Relaxed structures from a DFT study of SiH2CH3 adsorbed on Si-terminated Mo5Si3(110)

They can include metastable forms and reference structures, such as a clean host or a free molecule. Learned potentials proposed many of the starting structures, and made any amorphous part.

A slab (CH5Mo30Si25), relaxed in rev-vdW-DF2 with the first 21 atoms held:
61
Lattice="10.0396 0 0 -0.743 10.012 0 0 0 22.5" pbc="T T F"
Si 9.141 0.834 6
Si 7.344 2.503 6
Si 5.547 4.172 6
Si 3.75 5.84 6
Si 1.953 7.509 6
Si 0.156 9.178 6
Mo 6.842 0.161 7.01
Mo 1.4 1.508 7.01
Mo 3.248 3.498 7.01
Mo 7.846 4.845 7.01
Mo -0.346 6.835 7.01
Mo 4.251 8.183 7.01
Si 4.121 0.834 7.129
Si 0.527 4.172 7.129
Si 6.973 7.509 7.129
Mo 8.93 2.409 8.058
Mo 5.758 2.597 8.058
Mo 5.335 5.746 8.058
Mo 2.164 5.935 8.058
Mo 1.741 9.083 8.058
Mo 8.61 9.272 8.058
Mo 5.001 0.013 9.42
Si 0.784 0.844 9.401
Si 7.469 0.833 9.379
Si 3.865 4.162 9.389
Si 7.22 4.171 9.379
Mo -0.358 4.989 9.419
Mo 7.853 6.689 9.427
Si 0.279 7.51 9.379
Si 3.624 7.509 9.38
Mo 6.089 8.327 9.428
Mo 3.232 1.657 9.45
Mo 1.413 3.346 9.452
Mo 8.962 2.405 10.737
Mo 5.735 2.587 10.728
Mo 5.336 5.746 10.717
Mo 2.154 5.911 10.729
Mo 1.731 9.116 10.738
Mo 8.606 9.267 10.717
Mo 6.812 0.142 11.724
Mo 7.849 4.845 11.732
Mo -0.362 6.808 11.725
Mo 4.25 8.187 11.733
Si 4.137 0.813 11.803
Si 0.499 4.192 11.806
Si 6.969 7.505 11.833
Mo 1.387 1.499 11.945
Mo 3.268 3.522 11.858
Si 7.342 2.495 12.733
Si 1.945 7.507 12.734
Si 9.078 0.789 12.77
Si 5.58 4.176 12.772
Si 3.753 5.873 12.769
Si 0.12 9.117 12.778
H 1.394 1.61 13.781
Si 2.482 2.788 14.1
H 4.22 1.143 14.864
H 1.548 3.667 14.887
C 3.574 1.889 15.35
H 4.219 2.622 15.859
H 2.962 1.383 16.113

A slab (CH5Mo30Si25), relaxed in rev-vdW-DF2 with the first 21 atoms held:
61
Lattice="10.0396 0 0 -0.743 10.012 0 0 0 22.5" pbc="T T F"
Si 9.141 0.834 6
Si 7.344 2.503 6
Si 5.547 4.172 6
Si 3.75 5.84 6
Si 1.953 7.509 6
Si 0.156 9.178 6
Mo 6.842 0.161 7.01
Mo 1.4 1.508 7.01
Mo 3.248 3.498 7.01
Mo 7.846 4.845 7.01
Mo -0.346 6.835 7.01
Mo 4.251 8.183 7.01
Si 4.121 0.834 7.129
Si 0.527 4.172 7.129
Si 6.973 7.509 7.129
Mo 8.93 2.409 8.058
Mo 5.758 2.597 8.058
Mo 5.335 5.746 8.058
Mo 2.164 5.935 8.058
Mo 1.741 9.083 8.058
Mo 8.61 9.272 8.058
Mo 5.01 0.009 9.424
Si 0.781 0.83 9.37
Si 7.475 0.833 9.37
Mo 3.244 1.648 9.422
Mo 1.423 3.339 9.41
Si 3.879 4.165 9.37
Si 7.226 4.18 9.375
Si 0.271 7.503 9.375
Si 3.628 7.502 9.37
Mo 6.096 8.323 9.428
Mo -0.343 4.98 9.529
Mo 7.868 6.677 9.456
Mo 8.935 2.444 10.73
Mo 5.76 2.591 10.713
Mo 5.343 5.732 10.743
Mo 2.13 5.927 10.73
Mo 1.748 9.082 10.713
Mo 8.624 9.265 10.743
Mo 6.842 0.133 11.706
Mo 1.42 1.502 11.713
Mo 3.255 3.479 11.713
Mo 4.279 8.185 11.706
Si 4.127 0.829 11.829
Si 6.967 7.514 11.815
Si 0.629 4.077 11.873
Mo 7.741 4.819 11.876
Mo -0.327 6.941 11.876
Si 9.136 0.855 12.738
Si 3.729 5.844 12.738
Si 7.302 2.422 12.777
Si 5.471 4.115 12.825
Si 2.03 7.557 12.777
Si 0.206 9.257 12.826
Si 9.488 5.17 13.642
H 7.822 5.056 13.678
H 9.488 6.838 13.679
C -0.114 4.757 15.408
H 9.745 3.687 15.589
H 0.951 4.967 15.582
H 9.322 5.349 16.111

A slab (CH5Mo30Si25), relaxed in rev-vdW-DF2 with the first 21 atoms held:
61
Lattice="10.0396 0 0 -0.743 10.012 0 0 0 22.5" pbc="T T F"
Si 9.141 0.834 6
Si 7.344 2.503 6
Si 5.547 4.172 6
Si 3.75 5.84 6
Si 1.953 7.509 6
Si 0.156 9.178 6
Mo 6.842 0.161 7.01
Mo 1.4 1.508 7.01
Mo 3.248 3.498 7.01
Mo 7.846 4.845 7.01
Mo -0.346 6.835 7.01
Mo 4.251 8.183 7.01
Si 4.121 0.834 7.129
Si 0.527 4.172 7.129
Si 6.973 7.509 7.129
Mo 8.93 2.409 8.058
Mo 5.758 2.597 8.058
Mo 5.335 5.746 8.058
Mo 2.164 5.935 8.058
Mo 1.741 9.083 8.058
Mo 8.61 9.272 8.058
Si 0.773 0.835 9.379
Si 7.459 0.824 9.402
Mo 3.24 1.656 9.419
Mo 1.41 3.354 9.427
Si 3.874 4.172 9.379
Si 7.221 4.17 9.379
Mo -0.354 4.992 9.428
Mo 7.857 6.692 9.42
Si 0.279 7.51 9.38
Si 3.635 7.518 9.389
Mo 5.01 0.012 9.452
Mo 6.086 8.335 9.45
Mo 8.934 2.413 10.717
Mo 5.764 2.566 10.737
Mo 5.344 5.77 10.728
Mo 2.164 5.935 10.717
Mo 1.764 9.096 10.729
Mo 8.576 9.279 10.738
Mo 1.426 1.526 11.725
Mo 3.249 3.495 11.733
Mo 7.862 4.877 11.725
Mo -0.351 6.837 11.734
Si 4.099 0.861 11.806
Si 0.531 4.175 11.833
Si 6.995 7.495 11.805
Mo 6.85 0.175 11.946
Mo 4.228 8.161 11.857
Si 5.555 4.174 12.733
Si 0.157 9.185 12.734
Si 9.199 0.874 12.778
Si 7.384 2.569 12.769
Si 3.747 5.808 12.772
Si 1.921 7.503 12.769
H 6.737 0.161 13.782
Si 4.901 8.999 14.099
H 6.67 7.389 14.866
H 3.955 9.866 14.886
C 5.875 7.976 15.35
H 5.19 7.274 15.852
H 6.327 8.62 16.118

A slab (CH5Mo30Si25), relaxed in rev-vdW-DF2 with the first 21 atoms held:
61
Lattice="10.0396 0 0 -0.743 10.012 0 0 0 22.5" pbc="T T F"
Si 9.141 0.834 6
Si 7.344 2.503 6
Si 5.547 4.172 6
Si 3.75 5.84 6
Si 1.953 7.509 6
Si 0.156 9.178 6
Mo 6.842 0.161 7.01
Mo 1.4 1.508 7.01
Mo 3.248 3.498 7.01
Mo 7.846 4.845 7.01
Mo -0.346 6.835 7.01
Mo 4.251 8.183 7.01
Si 4.121 0.834 7.129
Si 0.527 4.172 7.129
Si 6.973 7.509 7.129
Mo 8.93 2.409 8.058
Mo 5.758 2.597 8.058
Mo 5.335 5.746 8.058
Mo 2.164 5.935 8.058
Mo 1.741 9.083 8.058
Mo 8.61 9.272 8.058
Mo 5.016 0.001 9.411
Si 0.78 0.843 9.375
Si 7.473 0.828 9.371
Si 3.867 4.165 9.374
Si 7.222 4.165 9.371
Mo -0.349 4.986 9.427
Mo 7.861 6.684 9.424
Si 0.287 7.507 9.37
Si 3.632 7.504 9.37
Mo 6.095 8.323 9.422
Mo 3.251 1.642 9.529
Mo 1.423 3.341 9.456
Mo 8.94 2.395 10.743
Mo 5.723 2.588 10.729
Mo 5.341 5.744 10.713
Mo 2.178 5.929 10.744
Mo 1.745 9.117 10.731
Mo 8.611 9.265 10.713
Mo 6.849 0.142 11.714
Mo 7.874 4.847 11.706
Mo -0.349 6.807 11.706
Mo 4.272 8.178 11.713
Si 0.522 4.177 11.816
Si 6.978 7.503 11.828
Si 4.221 0.737 11.873
Mo 1.3 1.476 11.877
Mo 3.263 3.609 11.875
Si 7.323 2.507 12.738
Si 1.948 7.529 12.738
Si 9.066 0.78 12.825
Si 5.623 4.218 12.777
Si 3.8 5.921 12.825
Si 0.112 9.094 12.777
Si 3.057 1.849 13.64
H 1.399 1.697 13.682
H 3.017 3.525 13.671
C 3.505 1.458 15.409
H 3.349 0.387 15.602
H 4.566 1.696 15.579
H 2.889 2.044 16.107
